Relaxed structures: F-43m HfPdSn(110) on I-42d CuInS2(110)

3 cells of HfPdSn(110) on 2 of CuInS2(110), with [1-1-2] along [1-10]; the film is strained by +1.7% and +0.7% in the plane and −0.9% along its normal. The learned potential PET-MAD placed the film on the substrate, for up to three pairs of terminations. DFT then relaxed up to 6 Å on each side of the interface, with the rest of the substrate held and the rest of the film rigid, and the same atoms of each slab alone.

The interface (24 Cu, 30 Hf, 24 In, 30 Pd, 48 S and 30 Sn atoms), relaxed in r2SCAN+rVV10:
186
Lattice="4.4591 6.3681 0 -9.0945 6.3681 0 0 0 57.6" pbc="T T F"
S 1.046 3.769 6.831
S -1.272 10.137 6.831
S -1.075 0.843 6.955
S -3.393 7.211 6.955
Cu -0.854 2.984 7.632
In -5.427 5.997 7.564
In 1.35 5.997 7.564
Cu -3.172 9.352 7.632
Cu -4.719 3.312 8.813
Cu 2.058 3.312 8.813
S -2.435 3.916 8.9
S -4.753 10.284 8.9
In -9.027 6.399 8.981
In -2.251 6.399 8.981
S -6.765 7.344 9.12
S 0.012 7.344 9.12
S -5.639 4.064 10.806
S 1.138 4.064 10.806
In -1.183 3.179 10.915
Cu -5.688 6.367 10.915
Cu 1.089 6.367 10.915
In -3.501 9.547 10.915
S -3.504 7.072 11.04
S 3.273 7.072 11.04
S -6.908 7.072 12.752
S -0.131 7.072 12.752
Cu 0 0 12.865
In -4.547 3.184 12.865
In 2.229 3.184 12.865
Cu -2.318 6.368 12.865
S -2.231 4.072 12.978
S -4.549 10.441 12.978
S -1.072 0.888 14.696
S -3.39 7.256 14.696
Cu -1.159 3.184 14.808
In -5.706 6.368 14.808
In 1.071 6.368 14.808
Cu -3.477 9.552 14.808
S 1.028 3.888 14.921
S -1.29 10.256 14.921
S -2.36 3.888 16.639
S -4.678 10.256 16.639
In 0 0 16.752
Cu -4.547 3.184 16.752
Cu 2.23 3.184 16.752
In -2.318 6.368 16.752
S -6.778 7.256 16.865
S -0.001 7.257 16.865
S -5.619 4.072 18.582
S 1.157 4.073 18.582
In -1.159 3.184 18.695
Cu -5.706 6.368 18.695
Cu 1.071 6.368 18.695
In -3.477 9.552 18.695
S -3.519 7.072 18.808
S 3.257 7.072 18.808
S -6.908 7.072 20.526
S -0.131 7.072 20.526
Cu 0 0 20.639
In -4.547 3.184 20.639
In 2.23 3.184 20.639
Cu -2.318 6.368 20.639
S -2.231 4.072 20.752
S -4.549 10.441 20.752
S -1.072 0.888 22.47
S -3.39 7.256 22.47
Cu -1.159 3.184 22.582
In -5.706 6.368 22.582
In 1.071 6.368 22.582
Cu -3.477 9.552 22.582
S 1.028 3.888 22.695
S -1.29 10.256 22.695
S -2.356 3.872 24.448
S -4.683 10.328 24.392
Cu 2.251 3.241 24.526
In -2.29 6.338 24.515
S -6.816 7.334 24.507
Cu -0.054 9.508 24.472
In -0.052 0.092 24.612
S 0.016 7.233 24.704
Cu -5.601 6.278 26.104
S 1.044 4.041 26.269
In -3.292 9.55 26.295
S -5.478 4.004 26.407
Cu 1.058 6.291 26.56
S -3.504 7.082 26.585
In -1.313 3.313 26.657
S 3.152 7.188 26.655
S -7.029 7.106 27.732
S -4.662 10.553 28.148
Cu 0.017 0.053 28.444
In 2.04 3.197 28.399
Cu -3.367 6.202 28.711
In -5.952 5.138 28.829
S -2.028 4.354 28.91
S 0.77 6.239 28.896
Hf 0.316 4.565 30.599
Hf -4.304 10.789 30.625
Sn 0.357 1.242 30.714
Sn -4.191 7.691 30.678
Pd -1.926 9.43 30.732
Hf -3.94 4.504 30.794
Sn 0.312 7.838 30.761
Pd -1.809 2.836 30.892
Pd -6.522 9.266 30.931
Sn -6.407 4.528 32.944
Pd -4.124 6.092 32.948
Pd 0.337 6.117 32.892
Hf -1.928 7.718 32.863
Sn -1.849 4.526 33.003
Sn 2.591 4.543 32.967
Hf -6.425 7.627 32.972
Hf 2.617 7.645 32.974
Pd -4.212 12.42 32.957
Hf -4.148 4.481 35.149
Hf 0.379 4.495 35.144
Sn 0.321 7.689 35.138
Pd -1.928 9.267 35.143
Hf -4.204 10.844 35.148
Sn 0.402 1.325 35.152
Pd -1.871 2.894 35.169
Sn -4.172 7.697 35.153
Pd -6.45 9.268 35.163
Hf -1.853 1.297 37.356
Sn -6.412 4.507 37.354
Sn -1.894 4.507 37.354
Sn 2.624 4.507 37.354
Pd -8.679 6.084 37.356
Pd -4.161 6.084 37.356
Pd 0.357 6.084 37.356
Hf -6.43 7.665 37.356
Hf -1.912 7.665 37.356
Sn 0.394 1.323 39.563
Pd -1.872 2.9 39.565
Hf -4.142 4.481 39.565
Hf 0.376 4.481 39.565
Sn -4.183 7.691 39.563
Sn 0.335 7.691 39.563
Pd -6.449 9.268 39.565
Pd -1.931 9.268 39.565
Hf -4.2 10.849 39.565
Hf -1.853 1.297 41.774
Sn -6.412 4.507 41.772
Sn -1.894 4.507 41.772
Sn 2.624 4.507 41.772
Pd -8.679 6.084 41.774
Pd -4.161 6.084 41.774
Pd 0.357 6.084 41.774
Hf -6.43 7.665 41.774
Hf -1.912 7.665 41.774
Sn 0.394 1.323 43.981
Pd -1.872 2.9 43.983
Hf -4.142 4.481 43.983
Hf 0.376 4.481 43.983
Sn -4.183 7.691 43.981
Sn 0.335 7.691 43.981
Pd -6.449 9.268 43.983
Pd -1.931 9.268 43.983
Hf -4.2 10.849 43.983
Hf -1.853 1.297 46.192
Sn -6.412 4.507 46.19
Sn -1.894 4.507 46.19
Sn 2.624 4.507 46.19
Pd -8.679 6.084 46.192
Pd -4.161 6.084 46.192
Pd 0.357 6.084 46.192
Hf -6.43 7.665 46.192
Hf -1.912 7.665 46.192
Sn 0.396 1.337 48.395
Pd -1.872 2.901 48.371
Sn -4.181 7.705 48.395
Sn 0.337 7.705 48.395
Pd -6.449 9.269 48.371
Pd -1.931 9.269 48.371
Hf -4.142 4.488 48.452
Hf 0.376 4.488 48.452
Hf -4.201 10.856 48.452
Pd -4.16 6.071 50.523
Pd 0.358 6.071 50.523
Hf -6.431 7.628 50.488
Hf -1.913 7.628 50.488
Hf 2.605 7.628 50.488
Pd -4.219 12.439 50.523
Sn -1.9 4.417 50.78
Sn 2.618 4.417 50.78
Sn -1.959 10.785 50.78

The strained slab of F-43m HfPdSn(110) alone (30 Hf, 30 Pd and 30 Sn atoms), relaxed in r2SCAN+rVV10:
90
Lattice="4.4591 6.3681 0 -9.0945 6.3681 0 0 0 33.6" pbc="T T F"
Sn 0.377 1.231 6.704
Sn -4.2 7.599 6.704
Sn 0.318 7.599 6.704
Pd -1.895 2.942 6.966
Hf -4.162 4.459 6.988
Hf 0.356 4.459 6.988
Pd -6.471 9.31 6.966
Pd -1.953 9.31 6.966
Hf -4.221 10.827 6.988
Hf -1.864 1.332 9.02
Hf -6.441 7.7 9.02
Hf -1.923 7.7 9.02
Sn -6.422 4.548 9.096
Sn -1.904 4.548 9.096
Sn 2.614 4.548 9.096
Pd -4.168 6.072 9.089
Pd 0.35 6.072 9.089
Pd -4.226 12.44 9.089
Sn 0.387 1.344 11.269
Pd -1.88 2.924 11.275
Hf -4.152 4.496 11.286
Hf 0.365 4.496 11.286
Sn -4.189 7.713 11.269
Sn 0.329 7.713 11.269
Pd -6.456 9.292 11.275
Pd -1.939 9.292 11.275
Hf -4.211 10.864 11.286
Hf -1.86 1.322 13.482
Sn -6.419 4.531 13.48
Sn -1.901 4.531 13.48
Sn 2.617 4.531 13.48
Pd -8.686 6.109 13.482
Pd -4.168 6.109 13.482
Pd 0.35 6.109 13.482
Hf -6.437 7.69 13.482
Hf -1.919 7.69 13.482
Sn 0.387 1.347 15.689
Pd -1.88 2.925 15.691
Hf -4.149 4.506 15.691
Hf 0.369 4.506 15.691
Sn -4.19 7.715 15.689
Sn 0.328 7.715 15.689
Pd -6.456 9.293 15.691
Pd -1.938 9.293 15.691
Hf -4.207 10.874 15.691
Hf -1.86 1.322 17.9
Sn -6.419 4.531 17.897
Sn -1.901 4.531 17.897
Sn 2.617 4.531 17.897
Pd -8.686 6.109 17.899
Pd -4.168 6.109 17.899
Pd 0.35 6.109 17.899
Hf -6.437 7.69 17.9
Hf -1.919 7.69 17.9
Sn 0.387 1.347 20.106
Pd -1.88 2.925 20.108
Hf -4.149 4.506 20.108
Hf 0.369 4.506 20.108
Sn -4.19 7.715 20.106
Sn 0.328 7.715 20.106
Pd -6.456 9.293 20.108
Pd -1.938 9.293 20.108
Hf -4.207 10.874 20.108
Hf -1.86 1.322 22.317
Sn -6.419 4.531 22.315
Sn -1.901 4.531 22.315
Sn 2.617 4.531 22.315
Pd -8.686 6.109 22.317
Pd -4.168 6.109 22.317
Pd 0.35 6.109 22.317
Hf -6.437 7.69 22.317
Hf -1.919 7.69 22.317
Sn 0.389 1.362 24.52
Pd -1.879 2.926 24.496
Sn -4.188 7.73 24.52
Sn 0.33 7.73 24.52
Pd -6.456 9.294 24.496
Pd -1.938 9.294 24.496
Hf -4.149 4.513 24.577
Hf 0.369 4.513 24.577
Hf -4.208 10.881 24.577
Pd -8.685 6.096 26.648
Pd -4.167 6.096 26.648
Pd 0.351 6.096 26.648
Hf -6.438 7.652 26.614
Hf -1.92 7.652 26.614
Hf 2.598 7.652 26.614
Sn -1.907 4.442 26.905
Sn 2.61 4.442 26.905
Sn -1.966 10.81 26.905
